Relaxed surfaces of Sb2Cd7Mg16Te23 (P1)

Miller indices refer to the conventional cell with roughly a = 9.2 Å, b = 13.7 Å, c = 12.9 Å, alpha = 90.0°, beta = 90.0°, gamma = 90.0°. A slab's termination, or an adsorbate's site, needn't be the most stable one. Unless it was free, the lattice is the bulk crystal's, which may come from another functional.

A (010) slab (7 Cd, 16 Mg, 2 Sb and 23 Te atoms), relaxed in r2SCAN with the first 16 atoms held:
48
Lattice="9.1846 0 0 -0.089 13.0136 0 0 0 25.9289" pbc="T T F"
Te -0.06 11.365 11.716
Cd 2.171 3.194 11.775
Te 4.542 4.832 11.753
Te 9.072 4.892 11.766
Mg 2.258 9.693 11.758
Cd 6.733 9.698 11.824
Te 4.489 11.415 11.81
Mg 6.828 3.192 11.914
Mg 4.804 0.132 14.089
Te 7.128 1.546 14.089
Sb 2.407 1.711 14.135
Mg -0.036 6.447 14.077
Cd 4.504 6.429 14.087
Te 2.206 8.12 14.088
Te 6.85 8.076 14.123
Sb 1.446 12.124 14.091
Te -0.016 5.021 7.036
Te 4.557 5.032 7.027
Te 4.528 11.523 7.04
Te 9.067 11.511 7.078
Mg 2.276 3.713 7.727
Cd 6.857 3.711 7.804
Cd 2.216 10.219 7.797
Mg 6.786 10.188 7.767
Mg 9.17 0.041 9.376
Te 2.303 1.569 9.433
Mg 4.562 6.426 9.423
Mg 9.139 6.438 9.417
Mg 4.507 12.953 9.417
Te 2.262 8.036 9.534
Te 6.845 8.07 9.504
Te 6.858 1.581 9.598
Mg 6.803 3.139 16.327
Te 9.089 4.821 16.34
Te 4.493 11.328 16.288
Te 4.517 4.795 16.402
Mg 6.744 9.68 16.414
Te 9.097 11.294 16.435
Mg 2.251 9.626 16.51
Mg 2.191 3.214 16.559
Mg 9.095 0.545 18.037
Cd 4.516 0.467 18.072
Mg 4.565 6.916 18.136
Cd 9.124 6.971 18.099
Te 6.817 1.809 18.788
Te 6.816 8.32 18.819
Te 2.199 1.732 18.9
Te 2.283 8.221 18.882

A (100) slab (14 Cd, 32 Mg, 4 Sb and 46 Te atoms), relaxed in r2SCAN with the first 48 atoms held:
96
Lattice="13.0139 0 0 0.0001 13.794 0 0 0 30.7818" pbc="T T F"
Te 4.801 5.707 11.844
Te 11.384 5.764 11.836
Cd 6.398 8.04 11.817
Te 4.789 10.379 11.822
Te 4.877 1.145 11.857
Te 11.359 1.178 11.891
Mg 6.452 3.458 11.879
Mg 12.982 3.455 11.869
Te 11.345 10.295 11.868
Mg 6.45 12.628 11.891
Cd 12.969 12.632 11.881
Mg 0.099 8.043 12.074
Mg 9.714 1.144 14.146
Cd 3.192 1.16 14.146
Te 1.581 3.501 14.144
Cd 9.652 5.778 14.068
Mg 3.145 5.868 14.119
Mg 3.143 10.214 14.106
Mg 9.687 10.307 14.108
Te 8.129 12.631 14.142
Te 8.078 3.416 14.171
Te 8.029 8.077 14.174
Te 1.609 12.595 14.178
Te 1.497 8.042 14.407
Te 11.34 1.153 16.423
Mg 0.015 3.402 16.44
Mg 6.437 3.452 16.447
Te 4.83 5.719 16.374
Te 4.801 10.328 16.388
Cd 6.439 12.632 16.434
Mg 0 12.692 16.446
Te 4.82 1.172 16.479
Te 11.302 5.669 16.471
Mg 6.385 8.03 16.462
Te 11.284 10.433 16.466
Sb 12.051 8.044 17.983
Cd 3.116 5.728 18.646
Cd 9.683 1.154 18.744
Te 8.042 8.041 18.715
Mg 3.177 10.428 18.654
Te 1.552 12.688 18.744
Mg 3.199 1.149 18.762
Te 1.522 3.377 18.765
Te 8.002 3.45 18.769
Mg 9.614 5.711 18.777
Mg 9.614 10.37 18.784
Te 8.023 12.643 18.798
Sb 1.632 8.088 18.872
Te 4.763 5.713 6.995
Te 4.717 10.352 7.039
Te 4.72 1.18 7.132
Te 11.235 1.154 7.071
Te 11.35 5.801 7.151
Te 11.333 10.3 7.156
Mg 12.575 3.413 7.842
Mg 6.04 3.464 7.821
Mg 5.949 8.034 7.787
Cd 6.02 12.642 7.849
Mg 12.562 12.682 7.848
Sb 12.125 8.049 8.792
Cd 3.219 5.781 9.361
Mg 3.253 10.391 9.398
Mg 3.29 1.16 9.507
Cd 9.779 1.161 9.49
Mg 9.749 5.778 9.503
Te 8.091 8.045 9.522
Mg 9.747 10.313 9.508
Te 1.624 3.402 9.618
Te 8.122 3.488 9.618
Te 1.648 12.686 9.585
Sb 1.711 8.089 9.741
Te 8.149 12.618 9.653
Te 4.835 1.141 21.016
Te 4.811 5.718 20.984
Te 11.331 5.753 21.015
Te 11.303 10.312 21.045
Te 4.788 10.37 20.963
Te 11.336 1.169 21.06
Mg 6.435 3.442 21.136
Mg 12.962 3.457 21.122
Cd 6.452 8.045 21.121
Mg 6.434 12.636 21.149
Cd 12.987 12.632 21.153
Mg 13.009 8.042 21.266
Mg 9.207 1.133 22.794
Cd 2.671 1.154 22.783
Cd 9.161 5.733 22.785
Mg 2.738 5.762 22.778
Mg 2.731 10.328 22.783
Mg 9.197 10.348 22.815
Te 7.871 3.405 23.51
Te 1.386 3.494 23.491
Te 7.904 12.639 23.497
Te 1.479 8.044 23.598
Te 7.883 8.066 23.55
Te 1.421 12.604 23.564
